Relaxed point defects in DyPdMg (P-62m)

Each is one defect in a periodic cell, named by the atoms that it adds and removes. Nearby atoms may have rearranged, and its site needn't be the most stable one. Unless it was free, the lattice is the bulk crystal's, which may come from another functional.

One interstitial H atom (Dy6HMg6Pd6), relaxed in r2SCAN with the lattice free:
19
Lattice="-3.6914 -6.3938 0 7.3829 0 0 0 0 8.2169" pbc="T T T"
Dy -0.637 -6.353 0.012
Dy 2.129 -3.778 0.012
Dy -1.484 -2.67 0.012
Pd 0.003 -0.005 0.012
Pd 3.694 -2.136 2.05
Mg 4.588 -4.839 2.055
Pd 0.003 -4.267 2.128
Mg 0.907 -1.559 2.055
Mg 5.588 -0.01 2.055
H 0.003 -4.267 4.121
Dy 2.222 -3.757 4.121
Dy 5.834 -2.601 4.121
Dy 3.027 -0.051 4.121
Pd 0.003 -0.005 4.121
Pd 0.003 -4.267 6.114
Mg 4.588 -4.839 6.187
Pd 3.694 -2.136 6.192
Mg 0.907 -1.559 6.187
Mg 5.588 -0.01 6.187
